Relaxed crystal structures

CNBr (Pmmn), relaxed in r2SCAN+D4:
{"group": "Pmmn", "origin": 2, "cell": {"a": 4.033, "b": 5.701, "c": 5.76}, "sites": [["C", "2a", 0.25, 0.25, 0.0451], ["N", "2a", 0.25, 0.25, 0.844], ["Br", "2a", 0.25, 0.25, 0.3538]]}

C2N3Br3 (P21), relaxed in r2SCAN+D4:
{"group": "P2_1", "cell": {"a": 4.017, "b": 12.39, "c": 6.726, "beta": 92.44}, "sites": [["N", "2a", 0.9205, 0.9142, 0.096], ["N", "2a", 0.7734, 0.9552, 0.2579], ["N", "2a", 0.9524, 0.0889, 0.0637], ["C", "2a", 0.0255, -0.0058, 0.9821], ["C", "2a", 0.7999, 0.0603, 0.2315], ["Br", "2a", 0.9675, 0.7605, 0.037], ["Br", "2a", 0.234, -0.0231, 0.7456], ["Br", "2a", 0.6453, 0.1609, 0.4097]]}

C2H2NBr2 (P-1), relaxed in r2SCAN+D4:
{"group": "P-1", "cell": {"a": 4.312, "b": 6.278, "c": 8.691, "alpha": 96.75, "beta": 86.95, "gamma": 85.21}, "sites": [["N", "2i", 0.0808, 0.176, 0.0894], ["Br", "2i", 0.2166, 0.4703, 0.2427], ["Br", "2i", 0.3512, 0.7858, 0.4062], ["C", "2i", 0.1884, 0.1349, 0.9418], ["C", "2i", 0.8939, 0.0454, 0.1501], ["H", "2i", 0.3391, 0.2453, 0.8962], ["H", "2i", 0.8112, 0.0841, 0.2708]]}

C2HNBr3 (P-1), relaxed in r2SCAN+D4:
{"group": "P-1", "cell": {"a": 4.056, "b": 8.473, "c": 9.175, "alpha": 111.68, "beta": 94.9, "gamma": 94.86}, "sites": [["N", "2i", 0.0776, 0.9018, 0.0845], ["Br", "2i", 0.2474, 0.705, 0.2084], ["Br", "2i", 0.4289, 0.512, 0.3214], ["Br", "2i", 0.8966, 0.1227, 0.3661], ["C", "2i", 0.9579, 0.0488, 0.1526], ["C", "2i", 0.121, 0.8504, 0.9328], ["H", "2i", 0.2179, 0.7296, 0.8794]]}

C2H3N2Br2 (P-1), relaxed in r2SCAN+D4:
{"group": "P-1", "cell": {"a": 5.928, "b": 6.586, "c": 8.623, "alpha": 121.72, "beta": 90.62, "gamma": 104.26}, "sites": [["N", "2i", 0.1003, 0.9071, 0.0744], ["N", "2i", 0.1432, 0.8581, 0.9137], ["C", "2i", 0.9592, 0.0485, 0.1636], ["C", "2i", 0.9174, 0.1049, 0.3482], ["H", "2i", 0.799, 0.2201, 0.3981], ["H", "2i", 0.0854, 0.2019, 0.4437], ["H", "2i", 0.8399, -0.068, 0.3423], ["Br", "2i", 0.2777, 0.7334, 0.1927], ["Br", "2i", 0.4632, 0.5349, 0.3078]]}

C3HN2Br2 (P-1), no spin, relaxed in r2SCAN+D4:
{"group": "P-1", "cell": {"a": 4.112, "b": 7.68, "c": 10.028, "alpha": 111.73, "beta": 97.51, "gamma": 95.45}, "sites": [["N", "2i", 0.0668, 0.8775, 0.0687], ["N", "2i", 0.8478, 0.1294, 0.4004], ["Br", "2i", 0.2681, 0.676, 0.204], ["Br", "2i", 0.4802, 0.5098, 0.3417], ["C", "2i", 0.9562, 0.0401, 0.1374], ["C", "2i", 0.1107, 0.8362, 0.9326], ["C", "2i", 0.9032, 0.0859, 0.2834], ["H", "2i", 0.1996, 0.7043, 0.8772]]}

C4H2NBr2 (P-1), no spin, relaxed in r2SCAN+D4:
{"group": "P-1", "cell": {"a": 4.022, "b": 8.079, "c": 9.954, "alpha": 110.14, "beta": 100.9, "gamma": 93.39}, "sites": [["N", "2i", 0.0828, 0.8886, 0.0748], ["Br", "2i", 0.2741, 0.6961, 0.1961], ["Br", "2i", 0.4903, 0.504, 0.3199], ["C", "2i", 0.9702, 0.0432, 0.1417], ["C", "2i", 0.1124, 0.8449, 0.9374], ["C", "2i", 0.9351, 0.0912, 0.2877], ["C", "2i", 0.8953, 0.1411, 0.4117], ["H", "2i", 0.2035, 0.7196, 0.8868], ["H", "2i", 0.8627, 0.1833, 0.5219]]}

C4HNBr3 (P-1), relaxed in r2SCAN+D4:
{"group": "P-1", "cell": {"a": 4.116, "b": 7.703, "c": 12.705, "alpha": 115.09, "beta": 98.4, "gamma": 94}, "sites": [["N", "2i", 0.069, 0.8894, 0.0585], ["Br", "2i", 0.2503, 0.7183, 0.1588], ["Br", "2i", 0.4787, 0.5443, 0.266], ["Br", "2i", 0.7407, 0.25, 0.4709], ["C", "2i", 0.9514, 0.0581, 0.1136], ["C", "2i", 0.1165, 0.8312, 0.9489], ["C", "2i", 0.8967, 0.1185, 0.2293], ["C", "2i", 0.8337, 0.1727, 0.3275], ["H", "2i", 0.2111, 0.6952, 0.908]]}

C2H4OBr2 (P-1), no spin, relaxed in r2SCAN+D4:
{"group": "P-1", "cell": {"a": 4.188, "b": 6.496, "c": 9.402, "alpha": 102.74, "beta": 78.41, "gamma": 91.82}, "sites": [["O", "2i", 0.1773, 0.1535, 0.0801], ["C", "2i", 0.0465, 0.195, 0.9592], ["C", "2i", 0.9735, 0.0096, 0.1522], ["H", "2i", 0.805, 0.2687, 1.0025], ["H", "2i", 0.7313, 0.081, 0.1987], ["H", "2i", 0.2118, 0.3033, 0.9085], ["H", "2i", 1.085, 0.9836, 0.2422], ["Br", "2i", 0.2747, 0.4757, 0.2614], ["Br", "2i", 0.3968, 0.7693, 0.4388]]}

C6H3N2Br5 (P1), no spin, relaxed in r2SCAN+D4:
{"group": "P1", "cell": {"a": 4.049, "b": 8.178, "c": 9.851, "alpha": 110.98, "beta": 99.66, "gamma": 93.45}, "sites": [["N", "1a", 0.08, 0.895, 0.079], ["N", "1a", 0.9209, 0.1102, 0.9257], ["C", "1a", 0.9678, 0.0496, 0.1463], ["C", "1a", 0.0298, 0.9571, 0.861], ["C", "1a", 0.1118, 0.8475, 0.9392], ["C", "1a", 0.8897, 0.1586, 0.0663], ["C", "1a", 0.9281, 0.0993, 0.2943], ["C", "1a", 0.8852, 0.1463, 0.4199], ["H", "1a", 0.2022, 0.7224, 0.888], ["H", "1a", 0.8008, 0.2843, 0.1172], ["H", "1a", 0.8495, 0.1858, 0.5314], ["Br", "1a", 0.2627, 0.7051, 0.2054], ["Br", "1a", 0.4677, 0.5174, 0.3295], ["Br", "1a", 0.7242, 0.3082, 0.8067], ["Br", "1a", 0.5098, 0.4963, 0.6859], ["Br", "1a", 0.0686, 0.8845, 0.662]]}

C6H3N2Br5 (P1), relaxed in r2SCAN+D4:
{"group": "P1", "cell": {"a": 4.048, "b": 8.177, "c": 9.852, "alpha": 110.98, "beta": 99.65, "gamma": 93.46}, "sites": [["N", "1a", 0.08, 0.895, 0.079], ["N", "1a", 0.9209, 0.1102, 0.9257], ["C", "1a", 0.9678, 0.0497, 0.1463], ["C", "1a", 0.0299, 0.9572, 0.861], ["C", "1a", 0.1118, 0.8476, 0.9392], ["C", "1a", 0.8897, 0.1586, 0.0663], ["C", "1a", 0.9281, 0.0993, 0.2943], ["C", "1a", 0.8852, 0.1463, 0.4199], ["H", "1a", 0.2022, 0.7224, 0.888], ["H", "1a", 0.8009, 0.2844, 0.1172], ["H", "1a", 0.8495, 0.1858, 0.5314], ["Br", "1a", 0.2627, 0.7051, 0.2054], ["Br", "1a", 0.4676, 0.5175, 0.3296], ["Br", "1a", 0.7242, 0.3082, 0.8068], ["Br", "1a", 0.5099, 0.4963, 0.6859], ["Br", "1a", 0.0687, 0.8845, 0.6621]]}

C6H3N2Br5 (P1), relaxed in PBE+D3:
{"group": "P1", "cell": {"a": 4.105, "b": 8.151, "c": 9.848, "alpha": 111.53, "beta": 99.84, "gamma": 93.07}, "sites": [["N", "1a", 0.08, 0.895, 0.079], ["N", "1a", 0.9115, 0.1128, 0.9276], ["C", "1a", 0.9659, 0.0508, 0.1488], ["C", "1a", 0.0221, 0.9584, 0.8602], ["C", "1a", 0.1085, 0.8477, 0.9376], ["C", "1a", 0.8835, 0.161, 0.0696], ["C", "1a", 0.9294, 0.1002, 0.2979], ["C", "1a", 0.8886, 0.1484, 0.425], ["H", "1a", 0.201, 0.7216, 0.8845], ["H", "1a", 0.7926, 0.2878, 0.1226], ["H", "1a", 0.8542, 0.1888, 0.5378], ["Br", "1a", 0.2604, 0.7071, 0.2037], ["Br", "1a", 0.4644, 0.5176, 0.3298], ["Br", "1a", 0.7175, 0.3087, 0.8094], ["Br", "1a", 0.5041, 0.4982, 0.6862], ["Br", "1a", 0.0555, 0.8856, 0.6594]]}
